Relaxed structures: amorphous B71N29 at 2.458 g/cm³

A learned potential made each cell by melting and quenching, and DFT then relaxed it at 0 K.

A cell of the glass, at a fixed density (B71N29), relaxed in r2SCAN+rVV10:
100
Lattice="9.2557 0 0 0 9.2557 0 0 0 9.2557" pbc="T T T"
N 6.729 4.098 0.026
B 0.097 5.795 0.042
B 3.367 6.134 0.014
B 5.06 6.43 0.134
B 7.97 3.369 0.18
B 1.219 8.166 0.239
B 5.207 1.036 0.291
B 3.966 7.688 0.709
B 0.845 0.611 0.862
B 2.127 1.73 0.862
B 6.959 5.234 0.905
B 0.021 4.174 1.005
B 6.485 9.134 0.977
B 3.025 4.625 1.083
N 5.864 6.112 1.337
B 1.538 3.632 1.439
B 0.587 6.89 1.363
B 5.648 7.617 1.41
B 8.244 0.303 1.521
B 8.445 5.622 1.596
B 3.856 1.46 1.666
B 2.943 2.894 1.743
B 0.459 8.546 1.816
B 4.228 3.791 1.999
B 5.579 1.081 2.076
B 2.902 5.85 2.213
B 4.191 7.893 2.361
B 8.334 7.959 2.363
N 1.478 6.182 2.485
B 0.535 4.844 2.605
B 7.914 1.477 2.708
N 6.575 2.021 2.669
B 5.705 8.7 2.694
B 5.421 5.691 2.782
B 4.122 0.284 2.94
N 5.25 4.168 2.866
N 4.009 6.425 3.042
B 7.987 6.437 3.174
B 1.178 9.198 3.242
B 6.241 3.218 3.388
N 8.904 2.034 3.624
N 6.541 6.264 3.705
B 6.79 7.884 3.684
B 1.002 1.543 3.822
B 1.394 6.79 3.972
N 1.768 8.226 4.041
N 3.67 0.539 4.331
B 0.156 4.962 4.276
N 9.041 6.449 4.342
B 8.448 3.079 4.467
N 7.078 3.515 4.515
B 3.665 6.293 4.522
N 1.934 2.262 4.759
N 2.317 6.047 4.927
B 2.705 8.925 4.905
B 3.33 1.785 5.039
N 7.383 8.268 4.988
B 6.131 6.061 5.135
N 0.108 3.896 5.277
B 8.561 7.505 5.309
N 4.778 6.451 5.402
B 1.444 3.387 5.499
B 6.986 0.075 5.913
B 6.891 3.988 5.893
N 4.138 2.431 6.037
N 6.969 5.389 6.165
B 1.924 5.74 6.431
N 2.521 9.024 6.354
N 5.677 0.354 6.471
N 9.216 7.748 6.526
N 8.075 0.779 6.592
N 2.233 4.108 6.565
B 3.713 3.65 6.697
B 5.296 1.77 6.802
B 4.513 6.929 6.767
N 6.581 2.905 6.922
B 0.431 6.383 7
B 9.005 9.034 7.136
B 3.351 8.178 7.24
B 1.975 0.634 7.271
B 7.667 1.968 7.339
B 5.106 8.512 7.297
B 7.3 6.068 7.461
N 4.606 4.29 7.611
B 2.962 6.516 7.579
B 1.834 3.568 7.933
B 5.886 6.928 7.91
B 4.462 5.685 7.975
N 8.677 5.903 7.967
B 5.729 3.472 8.207
B 2.054 1.882 8.298
N 5.025 2.019 8.444
B 0.712 0.205 8.459
N 8.136 2.163 8.66
B 3.976 8.931 8.722
B 3.614 1.403 8.873
B 2.673 7.706 8.864
B 5.541 8.242 9.031
B 8.672 0.993 9.216
B 1.486 4.573 9.253

A cell of the glass, at a fixed density (B71N29), relaxed in r2SCAN+rVV10:
100
Lattice="9.2557 0 0 0 9.2557 0 0 0 9.2557" pbc="T T T"
N 6.545 6.414 0.023
B 2.456 2.445 0.234
B 9.217 2.905 0.176
B 3.753 6.509 0.202
B 4.177 8.217 0.595
B 9.169 7.502 0.741
B 6.619 7.799 0.689
B 3.368 4.749 0.793
N 5.557 8.733 0.784
N 6.364 3.996 0.89
B 0.373 5.914 1.133
B 6.511 5.359 1.162
N 4.938 2.032 1.279
B 2.614 8.743 1.305
B 5.698 0.837 1.446
N 7.909 8.059 1.422
N 9.188 3.175 1.626
B 1.846 5.239 1.553
B 3.243 7.23 1.693
N 2.494 2.247 1.791
B 1.429 7.438 1.815
B 5.381 3.33 1.865
B 8.018 0.2 1.952
N 4.097 4.264 2.075
B 0.265 4.485 2.146
N 6.902 1.024 2.205
N 0.02 0.709 2.261
B 2.762 3.56 2.332
B 2.636 0.877 2.393
B 1.212 9.159 2.471
B 9.018 2.133 2.601
B 8.422 5.717 2.553
B 6.527 5.938 2.684
B 7.708 7.235 2.817
B 2.461 6.42 2.953
B 1.832 4.783 3.215
N 5.905 3.149 3.323
B 6.855 1.937 3.421
B 3.703 4.926 3.394
B 1.355 7.691 3.542
B 3.822 0.486 3.617
B 6.171 7.524 3.6
B 5.367 9.071 3.708
N 8.254 2.438 3.825
B 0.206 4.9 3.831
B 2.127 0.143 3.93
B 8.999 6.683 3.866
B 6.282 4.398 4.114
B 5.506 5.922 4.058
B 4.684 3.236 4.166
N 3.855 2.093 4.437
B 1.292 6.184 4.394
N 6.096 0.903 4.517
B 8.448 3.726 4.47
B 7.713 7.48 4.609
N 1.689 1.166 4.937
B 4.582 4.765 4.88
B 4.782 1.107 5.146
N 7.335 4.399 5.103
B 6.248 6.965 5.2
B 2.626 2.148 5.265
B 8.274 8.832 5.329
B 7.261 0.862 5.392
B 7.43 5.765 5.622
B 0.58 0.995 5.825
B 1.391 6.284 6.012
B 5.077 7.464 6.101
N 0.183 8.896 6.074
N 4.631 1.084 6.589
N 7.087 1.612 6.6
N 0.173 2.134 6.626
B 4.479 4.758 6.641
N 2.607 2.644 6.697
B 0.956 7.873 6.723
B 2.556 7.139 6.794
N 3.968 7.589 6.775
N 7.965 5.934 7.001
B 5.809 1.697 7.195
B 0.14 6.216 7.219
B 3.507 1.616 7.281
B 8.174 2.21 7.295
B 1.277 2.549 7.392
B 1.919 5.383 7.377
B 3.123 4.073 7.498
N 5.494 5.348 7.559
B 6.853 5.868 7.824
B 1.937 8.311 8.054
B 3.62 7.769 8.212
N 5.659 2.499 8.323
B 2.307 6.656 8.518
B 0.584 7.504 8.5
N 8.051 2.881 8.579
N 3.359 1.387 8.702
B 0.816 5.823 8.741
N 1.18 2.596 8.805
B 5.132 5.951 8.797
B 6.714 3.161 9.007
N 3.431 3.643 9.021
B 3.005 9.223 8.973
B 4.476 2.387 9.184

A cell of the glass, at a fixed density (B71N29), relaxed in r2SCAN+rVV10:
100
Lattice="9.2557 0 0 0 9.2557 0 0 0 9.2557" pbc="T T T"
B 4.309 4.548 0.222
B 4.292 8.78 0.404
N 1.956 6.288 0.529
B 4.638 7.203 0.742
N 6.866 3.242 0.756
B 9.005 4.231 0.814
B 3.428 5.921 0.787
B 2.848 0.317 0.855
N 5.408 0.619 0.877
N 7.887 1.027 1.002
B 5.857 4.228 1.138
B 0.844 9.124 1.21
B 6.742 0.178 1.313
B 2.713 1.859 1.307
B 6.974 5.593 1.284
N 8.416 5.38 1.49
N 0.168 7.87 1.483
B 7.922 2.414 1.589
N 0.107 3.071 1.569
B 1.074 6.767 1.577
B 4.239 0.883 1.688
B 6.032 6.989 1.752
B 4.231 4.511 1.918
B 1.36 2.557 2.02
N 6.904 8.215 2.069
B 1.759 0.706 2.262
B 3.124 3.121 2.35
B 4.343 6.308 2.351
B 8.346 8.009 2.494
B 5.816 5.282 2.597
B 8.937 5.417 2.829
N 1.095 6.02 2.897
N 7.492 2.209 3.031
N 4.323 0.613 3.134
B 2.862 0.208 3.568
B 1.952 3.223 3.624
B 2.372 5.6 3.619
N 3.444 6.675 3.616
B 3.524 1.848 3.677
B 5.595 0.117 3.755
B 6.797 1.304 3.791
B 2.501 7.905 3.772
N 8.739 7.871 3.822
B 6.719 4.812 3.968
N 8.167 5.159 3.965
B 0.832 7.226 4.104
B 8.261 2.103 4.18
N 2.406 4.436 4.36
B 0.656 2.38 4.487
B 5.58 7.997 4.773
N 6.299 4.115 5.138
B 4.071 7.207 5.072
B 8.056 8.125 5.102
B 3.833 2.277 5.207
B 8.904 5.343 5.186
N 0.629 6.384 5.334
B 2.759 8.547 5.299
B 7.548 1.048 5.519
B 3.19 3.909 5.502
N 6.74 7.533 5.511
B 4.98 3.561 5.612
N 8.662 0.057 5.753
N 1.079 1.924 5.762
B 0.73 0.559 6.05
B 2.332 2.522 6.242
B 5.127 1.882 6.316
B 7.204 4.07 6.279
N 8.57 4.507 6.269
N 6.423 1.061 6.394
B 1.586 6.302 6.364
B 2.97 7.285 6.457
B 3.461 1.302 6.656
B 4.153 4.652 6.785
B 6.186 6.882 6.764
B 4.504 6.379 6.854
B 2.415 9.028 6.862
B 2.552 4.076 7.185
B 5.265 3.329 7.304
N 1.437 5.19 7.438
N 6.654 3.652 7.516
B 0.063 4.537 7.467
B 6.491 0.372 7.685
B 4.394 1.992 7.935
B 2.681 2.429 7.93
B 1.096 8.704 7.944
N 6.978 6.736 7.984
N 0.383 7.402 8.074
B 8.165 7.632 8.099
B 3.868 3.64 8.247
N 7.742 9.012 8.183
B 3.406 0.501 8.327
B 1.313 6.299 8.511
B 4.444 6.184 8.606
B 5.185 0.696 8.66
B 7.392 3.582 8.688
N 8.776 4.041 8.652
N 0.731 0.503 8.977
B 8.511 0.58 9.073
B 2.002 1.446 9.055
B 6.156 6.31 9.178

A cell of the glass, at a fixed density (B71N29), relaxed in r2SCAN+rVV10:
100
Lattice="9.2557 0 0 0 9.2557 0 0 0 9.2557" pbc="T T T"
B 1.664 2.157 0.135
B 4.822 5.199 0.128
N 7.065 2.752 0.36
B 2.089 6.378 0.639
B 8.458 2.468 0.719
B 3.724 8.838 0.85
N 4.595 2.479 0.899
B 6.337 8.988 0.877
B 8.405 5.846 1.076
B 6.016 2.581 1.304
B 7.6 7.559 1.304
B 2.264 8.027 1.31
N 5.429 5.646 1.392
B 6.8 6.066 1.409
N 2.136 2.269 1.474
N 5.002 8.87 1.54
B 9.207 8.239 1.618
B 0.789 5.556 1.812
B 3.546 2.321 1.926
B 7.754 9.057 1.908
N 8.911 2.28 2.168
B 1.096 2.825 2.419
B 2.151 6.645 2.401
N 1.089 4.314 2.49
B 4.633 6.218 2.53
N 6.419 2.379 2.713
B 1.376 8.193 2.806
B 8.748 0.839 2.864
B 7.006 0.885 2.991
N 3.303 5.954 3.016
B 5.283 8.557 2.982
B 0.499 6.821 3.085
B 7.857 2.486 3.233
N 3.932 2.177 3.304
N 5.351 7.192 3.382
B 5.33 2.07 3.787
B 1.689 4.201 3.773
B 0.689 0.101 3.877
N 5.861 0.374 3.898
N 1.556 2.69 3.965
B 2.819 1.796 4.243
B 2.28 0.109 4.3
B 3.017 5.281 4.302
B 6.297 6.737 4.339
B 9.093 6.023 4.431
N 6.492 5.24 4.498
N 8.213 3.194 4.571
B 7.888 4.765 4.595
B 0.453 2.861 4.948
B 5.473 4.378 5.035
N 7.068 7.747 5.049
B 6.73 9.193 5.048
B 1.315 5.396 5.058
N 5.711 2.846 5.168
N 3.188 8.609 5.15
B 0.862 0.264 5.63
B 8.305 7.327 5.649
B 7.173 2.513 5.69
B 4.009 4.959 5.658
N 7.339 1.011 5.819
N 3.511 1.725 5.884
B 2.659 5.988 5.908
B 3.938 0.248 5.97
B 8.915 5.62 5.984
B 2.472 7.692 6.098
B 0.682 1.792 6.331
B 4.715 2.63 6.393
B 8.579 0.739 6.55
N 1.272 8.375 6.536
B 1.14 3.254 6.629
B 9.073 8.402 6.579
B 1.564 4.842 6.707
B 2.373 2.011 6.862
N 4.953 8.994 6.873
N 7.602 3.175 7.14
B 4.558 4.209 7.073
B 7.939 4.747 7.135
B 3.176 5.144 7.27
B 4.949 7.56 7.27
B 3.395 6.922 7.374
B 8.979 2.436 7.561
B 0.285 5.159 7.666
B 5.709 0.569 7.758
N 5.338 2.023 7.782
B 6.572 5.595 7.769
N 6.21 6.999 7.778
B 2.124 8.273 7.862
B 6.497 3.055 8.236
N 5.624 4.494 8.203
N 2.783 1.79 8.367
B 7.176 7.916 8.429
B 3.013 0.202 8.653
B 8.311 5.474 8.668
N 6.588 9.245 8.725
B 4.217 2.125 8.817
B 3.319 5.736 8.883
N 0.239 2.338 8.995
B 0.561 6 9.232
B 8.681 7.39 9.151
B 1.146 7.716 9.179
